Relaxed structures from a DFT study of gaseous InCl3; name: indium trichloride

They can include metastable forms and fragments. An ion may have rearranged or come apart. Learned potentials proposed many of the starting structures.

The cation of InCl3 (3 Cl and 1 In atoms, charge +1, doublet), relaxed in ωB97X-D3(BJ):
4
pbc="F F F"
In -0.36 0.125 -0.156
Cl 0.972 -1.75 0.345
Cl -2.281 0.81 -1.01
Cl 1.669 0.815 0.821

The anion of InCl3 (3 Cl and 1 In atoms, charge -1, doublet), relaxed in ωB97X-D3(BJ):
4
pbc="F F F"
In -0.247 -0.011 0.63
Cl 0.561 -2.191 -0.072
Cl -1.931 0.671 -0.982
Cl 1.618 1.531 0.424
